Relaxed point defects in TiCaCu2O4 (C2/c)

Each is one defect in a periodic cell, named by the atoms that it adds and removes. Nearby atoms may have rearranged, and its site needn't be the most stable one. Unless it was free, the lattice is the bulk crystal's, which may come from another functional.

One interstitial Ti atom (Ca10Cu20O40Ti11, charge +3, atomic moments summing to 0.8 μB), loosely relaxed in r2SCAN:
81
Lattice="-7.5658 -3.3035 5.2573 2.7373 -3.3035 10.5322 -5.9563 9.9104 -0.0059" pbc="T T T"
O -4.723 6.332 0.767
Cu -3.374 2.669 1.283
Ca -6.701 7.495 1.269
Ti -0.52 0.887 1.399
Cu -3.314 5.389 1.518
O -1.658 2.28 1.733
O -1.722 -0.544 2.037
O -5.859 3.888 3.134
O -5.867 7.749 3.477
O -5.857 1.054 3.583
Cu -4.116 4.081 3.623
Cu -10.087 7.41 3.642
Ti -1.148 -0.832 4
Ti -7.115 2.397 4.007
Ca -1.214 2.463 4.019
Ca -6.954 5.757 3.986
Cu -4.135 0.846 4.061
O -8.372 7.658 4.201
O -2.472 4.393 4.306
O -8.359 1.051 4.367
O -8.335 3.92 4.483
O -2.45 0.625 4.695
Ti -11.282 4.498 5.561
O -0.772 -0.737 5.93
O -6.685 2.667 5.885
O -12.573 5.798 5.868
O -6.701 -1.186 6.22
O -6.936 5.538 6.305
Ca -2.234 -2.457 6.497
Cu 0.947 -1.009 6.515
Cu -4.996 2.443 6.518
Ti -8.057 4.008 6.495
O -9.72 5.158 6.55
Ca -7.809 0.792 6.642
Ti -2.034 0.802 6.618
Ca -2.118 4.134 6.57
Cu -5.009 -0.942 6.83
Cu -5.205 5.814 6.872
O -3.284 2.188 6.996
Cu -5.084 -3.378 7.062
O -3.39 5.951 7.242
O -9.152 2.508 7.266
O -3.296 -0.607 7.354
O -7.495 -2.625 8.537
O -7.575 3.957 8.463
O -1.505 0.657 8.564
O -1.577 -2.255 8.775
O -7.491 1.065 8.906
Cu -5.811 4.185 8.926
Cu -5.752 -2.39 9.123
Ca -8.824 5.755 9.14
Ti -3.011 5.89 9.091
Cu 0.164 -2.504 9.218
Ti -2.734 -0.835 9.237
Ca -2.849 2.423 9.216
Ti -8.737 2.457 9.224
Cu -11.725 4.263 9.295
Cu -5.783 0.876 9.418
O -4.078 4.381 9.492
O -4.033 -2.171 9.684
O 1.865 -2.673 9.924
O -10.032 3.933 9.896
O -4.059 0.679 9.954
O -2.351 -0.559 11.221
O -8.321 2.589 11.182
O -2.358 -4.444 11.399
O -8.383 -1.074 11.516
Cu -6.617 2.265 11.788
Ti -9.569 4.126 11.792
Ca -3.522 -2.542 11.861
Ti -3.879 0.563 11.879
Cu -0.7 -4.136 12.035
Cu -6.688 -0.863 12.027
O -4.862 -4.429 12.239
O -4.836 2.148 12.254
O -4.943 -0.81 12.524
O -9.127 3.87 13.755
Cu -7.118 0.867 13.975
O -8.989 1.122 14.216
Cu -7.353 -2.458 14.398
Ca -4.35 -4.172 14.498

O in place of one Ca atom (Ca9Cu20O41Ti10, charge -2), loosely relaxed in r2SCAN:
80
Lattice="-7.5658 -3.3035 5.2573 2.7373 -3.3035 10.5322 -5.9563 9.9104 -0.0059" pbc="T T T"
Ti -0.561 0.806 1.325
Cu -3.628 2.208 1.331
Ca -6.286 7.414 1.329
Cu -3.397 5.81 1.457
O -2.034 1.773 1.901
O -1.672 -0.795 2.003
O -5.91 3.995 3.23
O -5.917 1.106 3.587
O -5.935 7.687 3.612
Cu -4.185 4.176 3.79
Ti -1.239 -0.814 3.931
Cu -10.161 7.51 3.877
Cu -4.151 0.95 3.979
Ti -7.172 2.489 4.03
Ca -7.207 5.773 3.957
Cu -4.223 7.492 4.154
O -2.456 4.412 4.262
O -8.432 7.725 4.372
O -2.444 0.7 4.605
O -8.453 3.994 4.652
O -12.63 5.842 5.844
O -0.709 -0.59 5.852
O -6.674 2.761 5.875
O -6.384 -1.551 6.039
O -6.686 5.531 6.185
Cu -4.958 2.546 6.406
Cu -10.881 5.788 6.385
O -7.505 -0.637 6.472
Ti -1.971 0.891 6.502
Ca -1.863 -2.444 6.615
Ti -7.961 4.089 6.584
Cu -4.792 -1.125 6.7
Cu -4.975 5.721 6.716
O -3.247 2.24 6.915
O -9.163 5.61 6.933
O -3.175 -0.636 7.255
O -9.277 2.805 7.298
O -3.269 5.975 7.292
O -7.506 -2.696 8.462
O -1.565 0.691 8.48
O -7.499 4.03 8.526
O -1.574 -2.196 8.886
Cu -5.788 -2.495 9.011
Ca -8.629 -0.702 8.994
O -7.486 1.262 9.001
Cu -5.77 4.226 9.063
Ti -2.834 -0.798 9.2
Ti -8.782 2.523 9.15
Ca -2.806 2.481 9.185
Ca -8.817 5.783 9.203
Cu 0.133 -2.478 9.388
Cu -5.79 0.989 9.442
O -4.099 -2.184 9.565
O -4.051 4.392 9.592
O 1.857 -2.681 9.927
O -4.063 0.687 9.865
O -10.065 4.003 9.952
O -2.456 -0.641 11.13
O -8.344 2.741 11.187
O -8.311 -1.027 11.357
O -2.354 2.189 11.447
O -2.416 -4.318 11.485
Cu -6.576 -4.116 11.71
Cu -6.612 2.501 11.707
Ca -9.583 0.885 11.762
Ca -3.732 -2.435 11.868
Ti -3.658 0.838 11.85
Ti -9.573 4.169 11.894
Cu -0.688 -4.173 12.008
Cu -6.617 -0.788 11.951
O -4.885 2.255 12.207
O -4.9 -4.367 12.315
O -4.902 -0.569 12.524
O -9.144 4.01 13.825
O -9.122 1.09 14.021
Cu -7.406 -2.33 14.175
Ti -10.348 2.476 14.496
Ca -4.546 -4.03 14.625
Cu -7.416 0.911 14.586
O -5.723 -2.082 14.68

O in place of one Ca atom (Ca9Cu20O41Ti10, charge -4), loosely relaxed in r2SCAN:
80
Lattice="-7.5658 -3.3035 5.2573 2.7373 -3.3035 10.5322 -5.9563 9.9104 -0.0059" pbc="T T T"
O -1.589 1.889 1.289
Cu -3.253 5.431 1.41
Ca -6.078 7.371 1.352
O -1.564 -0.832 1.988
O -3.22 3.666 2.376
O -5.948 3.994 3.266
Ca -1.553 2.669 3.488
O -5.964 1.034 3.647
O -5.91 7.656 3.635
Ti -1.213 -0.818 3.895
Ti -7.202 2.471 4.024
Cu -4.222 4.296 3.971
Ca -7.264 5.749 3.952
Cu -10.195 7.602 3.996
Cu -4.265 0.756 4.2
Cu -4.238 7.381 4.281
O -8.422 7.734 4.377
O -2.476 0.659 4.566
O -2.496 4.62 4.606
O -8.447 3.944 4.683
O -0.671 -0.601 5.837
O -12.543 5.878 5.812
O -6.632 2.738 5.876
O -6.543 -1.278 6.15
O -6.628 5.508 6.173
Cu -4.855 2.646 6.26
Cu -10.784 5.8 6.3
Cu -4.816 -1.024 6.502
Ti -1.95 0.874 6.47
Cu -4.833 5.594 6.5
Ti -7.795 -2.557 6.561
Ca -1.792 -2.457 6.608
Ti -7.887 4.051 6.634
O -3.163 2.3 6.842
O -9.094 5.611 6.908
O -3.182 -0.667 7.194
O -3.162 5.9 7.247
O -9.235 2.848 7.361
O -7.56 -2.605 8.529
O -1.591 0.673 8.464
O -7.456 4.042 8.579
O -1.601 -2.248 8.863
O -7.6 1.108 9.03
Cu 0.077 0.95 9.125
Ca -2.912 2.43 9.134
Cu -5.882 -2.345 9.212
Ti -2.849 -0.819 9.182
Ti -8.793 2.505 9.215
Ca -8.87 5.777 9.173
Ti -2.833 5.76 9.166
Cu -5.793 4.269 9.263
Cu 0.097 -2.545 9.49
Cu -5.895 0.803 9.489
O -4.12 -2.206 9.606
O -4.034 4.345 9.663
O 1.897 -2.811 9.817
O -4.12 0.625 9.863
O -10.046 4.035 10.008
O -2.383 -0.685 11.063
O -8.208 2.82 11.215
O -8.232 -1.14 11.328
Cu -0.551 -0.867 11.409
O -2.297 2.107 11.353
O -2.312 -4.328 11.46
Cu -6.494 -4.056 11.63
Cu -6.445 2.633 11.601
Cu -0.532 -4.261 11.848
Cu -6.49 -0.973 11.782
Ca -3.547 -2.448 11.901
Ti -3.539 0.8 11.868
Ca -9.229 0.855 11.853
Ti -9.491 4.181 11.909
O -4.775 2.262 12.188
O -4.834 -4.341 12.304
O -4.849 -0.664 12.517
O -9.129 4.024 13.839
O -9.13 1.007 14.109
Ca -4.649 -4.067 14.65
O -5.767 -2.095 14.775
Cu -7.469 0.759 14.766

O in place of one Ca atom (Ca9Cu20O41Ti10, charge -3, atomic moments summing to 1 μB), loosely relaxed in r2SCAN:
80
Lattice="-7.5658 -3.3035 5.2573 2.7373 -3.3035 10.5322 -5.9563 9.9104 -0.0059" pbc="T T T"
O -1.58 1.951 1.313
Cu -3.25 5.407 1.448
Ca -6.093 7.381 1.353
O -1.569 -0.812 1.986
O -3.3 3.542 2.409
O -5.949 4.009 3.273
Ca -1.506 2.644 3.532
O -5.957 1.046 3.645
O -5.91 7.662 3.638
Ti -1.218 -0.817 3.9
Cu -4.215 4.279 3.945
Ca -7.279 5.758 3.946
Ti -7.201 2.465 4.023
Cu -10.192 7.586 3.978
Cu -4.259 0.764 4.199
Cu -4.226 7.435 4.269
O -8.425 7.739 4.377
O -2.473 0.658 4.577
O -2.503 4.602 4.559
O -8.448 3.942 4.684
O -0.669 -0.6 5.838
O -12.549 5.886 5.816
O -6.626 2.74 5.871
O -6.545 -1.289 6.15
O -6.628 5.505 6.167
Cu -4.868 2.591 6.3
Cu -10.785 5.814 6.3
Cu -4.823 -1.021 6.51
Ti -1.927 0.878 6.477
Ti -7.806 -2.545 6.556
Ca -1.793 -2.456 6.609
Ti -7.9 4.044 6.624
Cu -4.871 5.641 6.583
O -3.164 2.287 6.851
O -9.095 5.598 6.908
O -3.189 -0.675 7.205
O -3.178 5.908 7.251
O -9.216 2.806 7.352
O -7.56 -2.6 8.522
O -1.587 0.678 8.456
O -7.463 4.034 8.572
O -1.583 -2.223 8.882
O -7.588 1.115 9.035
Ca -2.902 2.432 9.144
Cu -5.88 -2.349 9.202
Ti -2.889 -0.819 9.161
Ti -8.771 2.51 9.208
Cu -5.79 4.26 9.236
Ca -8.852 5.779 9.175
Ti -2.826 5.757 9.171
Cu 0.116 -2.561 9.441
Cu -5.886 0.795 9.493
O -4.117 -2.204 9.6
O -4.036 4.352 9.653
O 1.895 -2.798 9.828
O -4.111 0.619 9.872
O -10.038 4.034 9.998
O -2.366 -0.671 11.055
O -8.219 2.812 11.206
O -8.234 -1.12 11.311
Cu -0.56 -0.914 11.433
O -2.287 2.116 11.373
O -2.311 -4.327 11.46
Cu -6.496 -4.061 11.637
Cu -6.456 2.617 11.602
Cu -6.495 -0.947 11.796
Ca -9.268 0.861 11.845
Cu -0.537 -4.266 11.865
Ca -3.549 -2.442 11.902
Ti -3.536 0.811 11.872
Ti -9.493 4.187 11.905
O -4.777 2.257 12.176
O -4.83 -4.339 12.297
O -4.842 -0.652 12.517
O -9.131 4.014 13.833
O -9.127 1.016 14.106
Cu -7.476 -2.338 14.331
Ca -4.63 -4.064 14.644
Cu -7.454 0.783 14.734
O -5.766 -2.098 14.767

O in place of one Cu atom (Ca10Cu19O41Ti10, charge -1), loosely relaxed in r2SCAN:
80
Lattice="-7.5658 -3.3035 5.2573 2.7373 -3.3035 10.5322 -5.9563 9.9104 -0.0059" pbc="T T T"
Cu -3.381 2.372 1.255
Ca -6.39 7.44 1.279
Ti -0.393 0.798 1.361
Cu -3.386 5.785 1.498
O -1.644 2.197 1.738
O -1.738 -0.706 1.952
O -5.834 3.979 3.285
O -5.872 1.092 3.507
O -5.932 7.661 3.538
Cu -10.129 7.432 3.72
Cu -4.083 4.138 3.778
Ti -1.17 -0.809 3.891
Ca -7.193 5.762 3.94
Cu -4.129 0.955 4
Ti -7.079 2.476 3.963
Cu -4.234 7.355 4.073
O -8.359 1.083 4.291
O -2.348 4.316 4.281
O -8.436 7.702 4.272
O -2.422 0.724 4.611
O -8.429 3.943 4.65
O -12.687 5.938 5.835
O -0.787 -0.674 5.862
O -6.698 2.645 5.906
O -6.719 -1.089 6.222
O -6.755 5.543 6.204
Cu -10.96 5.65 6.328
Ca -2.107 -2.444 6.539
Cu 0.909 -0.95 6.472
Ti -2.026 0.831 6.526
Cu -4.986 2.382 6.472
Ca -8.018 0.83 6.554
Ti -7.981 4.136 6.563
Cu -5.007 -0.784 6.73
Cu -5.037 5.778 6.718
O -9.259 5.499 6.918
O -3.253 2.223 6.964
O -3.299 5.927 7.245
O -3.271 -0.586 7.275
O -9.22 2.656 7.279
O -7.546 -2.778 8.42
O -1.509 0.653 8.524
O -7.538 4.003 8.521
O -1.629 -2.25 8.82
O -7.429 1.147 8.797
Cu -5.809 4.185 9.062
Ca -8.47 -0.883 9.24
Ti -2.723 -0.759 9.225
Ti -8.725 2.468 9.212
Ca -2.764 2.473 9.217
Ca -8.907 5.757 9.181
Ti -2.872 5.787 9.184
Cu 0.119 -2.478 9.306
Cu -5.715 0.912 9.334
O -4.102 -2.137 9.488
O -4.077 4.363 9.553
O 1.854 -2.661 9.866
O -4.01 0.661 9.919
O -10.074 3.898 9.897
O -5.406 -1.971 10.156
O -8.302 2.651 11.141
O -2.356 -0.68 11.19
O -2.462 -4.357 11.436
O -8.302 -1.099 11.513
O -2.351 2.226 11.488
Cu -6.587 2.41 11.715
Ca -3.842 -2.439 11.771
Ca -9.573 0.835 11.818
Ti -9.616 4.133 11.827
Cu -0.723 -4.19 11.933
Ti -3.585 0.824 11.869
Cu -6.598 -0.788 12.046
O -4.858 2.202 12.209
O -4.934 -4.456 12.258
O -4.878 -0.551 12.634
O -9.128 3.933 13.74
O -9.135 1.109 14.08
Cu -7.337 -2.425 14.283
Ca -4.372 -4.16 14.494
Cu -7.411 0.876 14.594

O in place of one Cu atom (Ca10Cu19O41Ti10, charge -3), loosely relaxed in r2SCAN:
80
Lattice="-7.5658 -3.3035 5.2573 2.7373 -3.3035 10.5322 -5.9563 9.9104 -0.0059" pbc="T T T"
O -5.125 5.577 0.996
Cu -3.42 2.316 1.327
Ca -6.508 7.423 1.257
Cu -3.454 5.895 1.575
O -1.653 2.168 1.734
O -1.779 -0.713 1.958
O -5.835 3.94 3.274
O -5.835 1.113 3.492
O -5.915 7.648 3.503
Cu -10.076 7.285 3.602
Cu -4.076 4.103 3.729
Ti -1.187 -0.81 3.887
Cu -4.058 1.009 3.868
Ti -7.113 2.468 3.91
Ca -7.107 5.746 3.94
O -8.423 7.628 4.227
O -8.318 1.004 4.257
O -2.359 4.319 4.26
O -2.406 0.687 4.587
O -8.411 3.942 4.607
O -12.698 5.865 5.83
O -0.809 -0.726 5.874
O -6.728 2.629 5.887
O -6.792 5.557 6.206
O -6.671 -1.146 6.323
Cu -11.004 5.536 6.422
Ca -2.232 -2.447 6.499
Ca -8.05 0.802 6.536
Ca -2.082 4.105 6.526
Ti -7.917 -2.493 6.609
Cu 0.838 -1.009 6.641
Ti -2.026 0.815 6.58
Cu -5.05 2.416 6.589
Ti -7.996 4.114 6.559
Cu -5.083 5.798 6.739
O -3.303 2.186 7.006
O -9.28 5.465 6.971
O -9.255 2.67 7.225
O -3.331 5.933 7.224
O -3.391 -0.652 7.296
Cu -5.275 -0.952 7.921
O -7.533 -2.868 8.408
O -1.473 0.604 8.47
O -7.476 3.959 8.461
O -1.474 -2.191 8.681
O -7.461 1.294 8.682
Cu -5.698 3.889 8.925
Cu 0.273 -2.295 9.146
Ti -2.878 -0.887 9.162
Ca -2.616 2.437 9.238
Ti -8.742 2.476 9.183
Cu -11.744 4.136 9.215
Ca -8.592 5.782 9.215
Ti -2.846 5.766 9.18
Ca -8.378 -0.887 9.254
Cu -5.73 1.097 9.367
O -4.026 4.321 9.505
O -3.875 -2.327 9.571
O -6.214 -0.85 9.608
O 1.941 -2.631 9.842
O -3.951 0.747 9.931
O -10.042 4.006 9.864
O -8.346 2.632 11.124
O -2.373 -0.693 11.214
O -2.486 -4.378 11.508
O -8.372 -1.104 11.571
Cu -6.496 -0.76 11.585
Cu -6.632 2.329 11.715
Ca -3.827 -2.471 11.776
Ti -3.584 0.791 11.826
Ti -9.687 4.127 11.793
Cu -0.786 -4.164 12.066
O -4.902 2.16 12.24
O -4.957 -4.443 12.321
O -4.891 -0.602 12.582
O -9.107 3.88 13.703
O -9.095 1.119 14.021
Cu -7.28 -2.597 14.207
Cu -7.362 0.968 14.526
Ca -4.174 -4.176 14.566

O in place of one Cu atom (Ca10Cu19O41Ti10, charge -2, atomic moments summing to 1 μB), relaxed in r2SCAN:
80
Lattice="-7.5658 -3.3035 5.2573 2.7373 -3.3035 10.5322 -5.9563 9.9104 -0.0059" pbc="T T T"
O -5.083 5.565 0.972
Cu -3.447 2.337 1.257
Ca -6.426 7.453 1.255
O -1.679 2.187 1.682
O -1.713 -0.661 1.938
O -5.792 3.972 3.253
O -5.895 1.094 3.431
O -5.844 7.726 3.503
Cu -4.042 4.15 3.675
Cu -10.064 7.415 3.656
Ti -1.146 -0.777 3.88
Cu -4.135 0.924 3.889
Ti -7.081 2.48 3.947
Ca -7.045 5.786 3.933
O -2.34 4.36 4.225
O -8.369 7.673 4.197
O -8.341 1.159 4.347
O -2.445 0.693 4.569
O -8.381 4.021 4.631
O -0.825 -0.713 5.828
O -12.676 5.938 5.841
O -6.692 2.667 5.899
O -6.751 -1.052 6.145
O -6.747 5.588 6.221
Cu -10.977 5.619 6.407
Ca -2.184 -2.436 6.484
Cu 0.891 -1.056 6.46
Ca -8.06 0.845 6.534
Ca -2.125 4.131 6.511
Ti -7.966 4.156 6.543
Ti -7.947 -2.486 6.595
Ti -1.997 0.834 6.567
Cu -5.021 2.37 6.56
Cu -5.051 -0.741 6.675
Cu -10.973 2.566 6.824
Cu -5.05 5.877 6.788
O -3.281 2.195 7.001
O -9.257 5.491 6.952
O -3.329 -0.6 7.24
O -9.208 2.697 7.263
O -3.286 5.912 7.263
O -7.514 -2.702 8.421
O -1.489 0.629 8.418
O -7.461 3.978 8.5
O -1.54 -2.199 8.724
O -7.424 1.125 8.754
Cu -5.701 4.099 8.965
Cu 0.199 -2.398 9.187
Ca -8.596 -0.862 9.193
Ti -2.874 -0.885 9.19
Cu -5.68 1.022 9.224
Ca -2.606 2.439 9.228
Ti -8.68 2.49 9.184
Cu -11.688 4.119 9.236
Ca -8.739 5.809 9.198
O -4.048 -2.194 9.467
O -3.995 4.323 9.522
O 1.887 -2.664 9.839
O -4.01 0.714 9.888
O -9.972 3.922 9.853
O -8.282 2.585 11.131
O -2.419 -0.706 11.168
O -8.388 -1.004 11.444
O -2.445 -4.319 11.468
Ca -4.06 -2.464 11.719
Ti -3.571 0.818 11.841
Cu -6.603 2.286 11.797
Ti -9.507 4.096 11.814
Cu -0.73 -4.088 12
Cu -6.666 -0.705 12.076
O -4.919 -4.677 12.172
O -6.269 -2.582 12.234
O -4.843 2.228 12.224
O -4.896 -0.437 12.607
O -9.086 3.94 13.754
O -9.073 1.128 14.021
Cu -7.249 -2.494 14.079
Ca -4.429 -4.135 14.403
Ti -10.385 2.48 14.424
Cu -7.33 0.965 14.488

O in place of one Ti atom (Ca10Cu20O41Ti9, charge -2), loosely relaxed in r2SCAN:
80
Lattice="-7.5658 -3.3035 5.2573 2.7373 -3.3035 10.5322 -5.9563 9.9104 -0.0059" pbc="T T T"
Ca -6.38 7.634 1.299
O -1.609 2.508 1.624
O -1.831 -0.756 2.246
O -5.893 3.965 3.252
O -5.942 1.057 3.643
O -5.927 7.612 3.565
Cu -10.12 7.392 3.75
Cu -4.175 4.21 3.816
Ti -7.175 2.493 3.913
Ca -7.208 5.782 3.932
Ti -1.195 -0.836 3.963
Cu -4.211 7.386 4.066
Cu -4.23 0.857 4.178
O -2.421 4.336 4.239
O -8.416 1.102 4.326
O -8.463 7.592 4.439
O -8.441 3.942 4.641
O -2.507 0.648 4.709
O -12.519 5.828 5.629
O -6.642 2.755 5.837
O -0.841 -0.721 6.08
O -6.758 -0.898 6.229
O -6.738 5.573 6.212
Cu -10.889 5.592 6.299
Cu -4.938 2.498 6.43
Ca -2.156 -2.458 6.612
O -7.982 -1.731 6.579
Cu 0.917 -0.902 6.557
Ti -1.969 0.797 6.594
Ca -7.882 1.05 6.573
Ti -7.948 4.183 6.577
Cu -4.972 5.741 6.59
Cu -10.962 2.531 6.723
O -3.241 2.203 6.965
O -9.235 5.489 7
Cu -5.182 -0.875 7.149
O -3.215 5.89 7.053
O -9.23 2.694 7.26
O -3.384 -0.642 7.376
O -7.476 3.938 8.482
O -1.554 0.63 8.555
O -7.501 1.07 8.825
O -1.611 -2.212 8.856
O -7.47 -2.843 9.043
Cu -5.742 4.086 9.005
Cu 0.148 -2.433 9.097
Ca -8.667 -0.968 9.12
Ti -2.83 -0.819 9.244
Ti -8.78 2.465 9.205
Ca -2.774 2.475 9.212
Ca -8.746 5.743 9.231
Ti -2.828 5.773 9.18
Cu -5.781 0.839 9.334
O 1.846 -2.829 9.362
Cu -5.783 -2.447 9.377
O -4.05 4.309 9.563
O -4.03 -2.23 9.683
O -10.032 3.932 9.838
O -4.072 0.66 9.945
O -8.276 2.65 11.076
O -2.307 -0.628 11.169
O -2.394 -4.419 11.438
O -8.288 -1.147 11.432
Cu -0.507 -0.875 11.372
O -2.369 2.264 11.492
Cu -6.567 2.489 11.683
Ca -9.518 0.785 11.756
Ti -9.651 4.092 11.818
Ca -3.52 -2.479 11.914
Cu -6.559 -0.937 11.934
Ti -3.59 0.886 11.854
Cu -0.733 -4.283 12.112
O -4.881 -4.375 12.206
O -4.854 2.24 12.197
O -4.854 -0.661 12.531
O -9.105 3.95 13.689
O -9.096 0.992 13.919
Cu -7.394 -2.482 14.362
Ca -4.542 -4.248 14.514
Cu -7.416 0.843 14.556

O in place of one Ti atom (Ca10Cu20O41Ti9, charge -4), loosely relaxed in r2SCAN:
80
Lattice="-7.5658 -3.3035 5.2573 2.7373 -3.3035 10.5322 -5.9563 9.9104 -0.0059" pbc="T T T"
Cu -3.543 2.985 1.142
Ca -6.308 7.612 1.328
Cu -3.347 5.72 1.389
O -1.918 3.171 1.782
O -1.882 -0.897 2.234
O -5.955 4.113 3.237
O -5.77 1.329 3.456
O -5.984 7.562 3.611
Ca -1.21 2.286 3.691
Cu -4.226 4.316 3.794
Ti -7.05 2.496 3.914
Ca -7.376 5.801 3.918
Cu -10.189 7.491 3.893
Ti -1.256 -0.848 3.952
Cu -4.278 7.33 4.148
O -8.328 1.139 4.31
O -2.485 4.359 4.281
Cu -4.42 0.439 4.572
O -8.514 7.63 4.569
O -2.524 0.604 4.705
O -8.473 3.954 4.695
O -6.018 -0.325 5.554
O -12.459 5.774 5.623
O -6.577 2.801 5.837
O -0.766 -0.717 6.038
O -6.696 5.53 6.167
Cu -10.812 5.624 6.271
Cu -4.866 2.519 6.408
Cu 0.975 -0.927 6.482
O -8.491 -1.179 6.583
Ti -1.91 0.773 6.564
Ca -7.587 0.907 6.587
Ti -7.933 4.141 6.564
Cu -4.935 5.66 6.56
Ca -1.943 -2.496 6.696
Cu -4.819 -0.653 6.779
O -3.178 2.185 6.954
O -9.172 5.525 7.006
O -3.197 5.821 7.084
O -9.181 2.666 7.227
O -3.156 -0.7 7.424
O -7.496 3.945 8.513
O -1.475 0.638 8.589
O -7.521 -2.878 8.919
O -7.546 1.052 8.893
O -1.623 -2.279 8.992
Cu -5.776 4.092 9.1
Cu 0.093 -2.689 9.215
Ti -8.837 2.436 9.155
Ca -2.775 2.421 9.196
Ca -8.844 5.709 9.243
Ti -2.807 5.691 9.186
Cu -5.843 -2.495 9.343
Ti -2.833 -0.854 9.287
O 1.803 -3.007 9.442
Cu -5.824 0.848 9.367
O -4.043 4.233 9.595
O -4.093 -2.231 9.666
O -4.101 0.67 9.9
O -10.084 3.904 9.864
O -8.307 2.672 11.069
O -2.489 -0.638 11.21
O -8.259 -1.173 11.334
O -2.452 -4.418 11.444
O -2.368 2.247 11.474
Cu -6.57 2.596 11.576
Ca -9.449 0.752 11.722
Ti -3.671 0.907 11.848
Ca -3.656 -2.508 11.921
Cu -6.568 -0.903 11.897
Ti -9.635 4.053 11.876
Cu -0.765 -4.427 12.066
O -4.89 2.312 12.157
O -4.894 -4.439 12.302
O -4.898 -0.586 12.527
O -9.127 3.913 13.734
O -9.091 0.924 13.904
Cu -7.352 -2.317 14.432
Cu -7.445 0.738 14.613
Ca -4.751 -4.362 14.693

O in place of one Ti atom (Ca10Cu20O41Ti9, charge -6), loosely relaxed in r2SCAN:
80
Lattice="-7.5658 -3.3035 5.2573 2.7373 -3.3035 10.5322 -5.9563 9.9104 -0.0059" pbc="T T T"
Cu -3.645 2.798 1.119
Ca -6.294 7.558 1.318
Cu -3.359 5.472 1.533
O -2.41 3.602 2.034
O -1.847 -0.894 2.223
O -5.626 1.411 3.222
O -5.941 4.061 3.217
Ca -1.196 2.163 3.282
O -5.945 7.506 3.585
Cu -4.22 4.317 3.79
Cu -10.145 7.361 3.803
Ti -6.916 2.415 3.935
Ti -1.206 -0.904 3.956
Ca -7.282 5.729 3.954
Cu -4.232 7.356 4.134
Cu -4.307 0.637 4.444
O -2.556 4.566 4.436
Ca -7.264 -1.225 4.505
O -8.492 7.555 4.485
O -2.452 0.583 4.639
O -8.474 3.95 4.721
O -5.943 0.294 5.465
O -12.442 5.702 5.593
O -6.617 2.835 5.87
O -0.825 -0.8 6.054
O -6.737 5.596 6.222
Cu -10.844 5.57 6.354
Ti -1.946 0.759 6.505
Ca -7.922 0.905 6.517
Cu -4.925 2.446 6.501
Ca -2.145 -2.502 6.647
O -7.844 -1.266 6.595
Ti -7.952 4.138 6.59
Cu -4.967 5.722 6.611
Cu 0.862 -1.066 6.681
Cu -4.923 -0.313 6.78
O -3.175 2.177 6.963
O -9.21 5.514 7.096
O -3.193 5.777 7.085
O -9.21 2.801 7.302
O -3.275 -0.678 7.409
O -7.436 3.954 8.534
O -1.448 0.558 8.555
O -1.571 -2.262 8.874
O -7.598 1.047 8.869
O -7.458 -2.985 8.974
Cu 0.17 -2.604 9.04
Cu -5.709 3.989 9.07
Cu -5.759 -2.599 9.214
Cu -5.828 0.927 9.234
Ti -8.831 2.448 9.191
Ca -2.671 2.363 9.203
Ti -2.807 5.618 9.155
Ti -2.785 -0.877 9.251
Ca -8.673 5.707 9.312
O -4.141 6.827 9.41
O -4.037 -2.308 9.585
O -3.992 4.131 9.592
O -4.129 0.691 9.863
O -10.054 4.015 9.918
O -2.604 -0.747 11.148
O -8.289 2.696 11.105
O -8.258 -1.239 11.36
O -2.385 2.158 11.477
O -2.489 -4.377 11.555
Cu -6.573 2.607 11.65
Ca -9.402 0.711 11.693
Ti -3.724 0.862 11.807
Ca -3.885 -2.547 11.889
Ti -9.686 4.058 11.89
Cu -6.632 -0.905 12.033
Cu -0.785 -4.371 12.154
O -4.889 2.306 12.193
O -4.964 -4.522 12.397
O -4.939 -0.567 12.564
O -9.112 3.835 13.753
O -9.054 0.882 13.868
Cu -7.251 -2.483 14.256
Cu -7.396 0.764 14.549
O -5.505 -2.249 14.693

O in place of one Ti atom (Ca10Cu20O41Ti9, charge -3, atomic moments summing to 1 μB), loosely relaxed in r2SCAN:
80
Lattice="-7.5658 -3.3035 5.2573 2.7373 -3.3035 10.5322 -5.9563 9.9104 -0.0059" pbc="T T T"
Ca -6.409 7.592 1.29
Cu -3.656 2.645 1.381
Cu -3.491 5.872 1.556
O -2.093 2.757 2.031
O -1.875 -0.827 2.226
O -5.894 3.945 3.239
O -5.867 1.087 3.527
O -5.941 7.563 3.552
Cu -4.123 4.114 3.685
Cu -10.104 7.335 3.751
Ti -1.224 -0.871 3.931
Ti -7.067 2.455 3.971
Ca -7.201 5.742 3.951
Cu -4.21 7.428 4.041
Cu -4.164 0.885 4.109
O -2.432 4.381 4.272
O -8.46 7.554 4.47
O -2.458 0.636 4.695
O -8.437 3.92 4.67
O -12.475 5.702 5.636
O -6.688 2.663 5.893
O -0.808 -0.738 6.042
O -6.398 -0.249 5.973
O -6.721 5.511 6.212
O -7.388 -1.246 6.446
Cu -10.864 5.514 6.355
Ca -8.228 0.926 6.501
Cu -4.98 2.369 6.517
Ca -2.015 4.054 6.472
Ca -2.061 -2.504 6.63
Cu 0.904 -0.973 6.585
Ti -1.917 0.773 6.577
Ti -7.966 4.131 6.583
Cu -4.991 5.721 6.689
Cu -4.86 -0.321 6.818
O -3.234 2.147 6.977
O -9.197 5.502 7.033
O -3.225 5.861 7.088
O -9.304 2.756 7.292
O -3.21 -0.679 7.36
O -7.473 3.932 8.496
O -1.512 0.613 8.571
O -7.506 1.123 8.752
O -7.454 -2.944 8.936
O -1.562 -2.221 8.901
Cu -5.723 4.028 8.981
Cu 0.191 -2.54 9.062
Ca -8.493 -0.998 9.059
Ti -2.807 -0.859 9.244
Cu -5.758 0.989 9.186
Ca -2.706 2.44 9.227
Ti -8.78 2.455 9.201
Ti -2.797 5.713 9.196
Cu -5.752 -2.646 9.274
Ca -8.702 5.724 9.258
O 1.871 -2.908 9.445
O -4.03 4.239 9.544
O -4.036 -2.265 9.589
O -4.102 0.687 9.881
O -10.047 3.963 9.862
O -8.319 2.64 11.092
O -2.534 -0.687 11.173
O -8.284 -1.136 11.414
O -2.465 -4.39 11.48
O -2.431 2.215 11.517
Cu -6.633 2.513 11.737
Ti -3.728 0.862 11.817
Ti -9.668 4.063 11.832
Ca -3.758 -2.516 11.876
Cu -6.622 -0.867 12.042
Cu -0.798 -4.312 12.142
O -4.921 2.251 12.221
O -4.924 -4.455 12.286
O -4.911 -0.61 12.572
O -9.093 3.894 13.707
O -9.065 0.955 13.877
Cu -7.337 -2.434 14.233
Cu -7.388 0.825 14.528
Ca -4.508 -4.321 14.607
O -5.63 -2.22 14.745
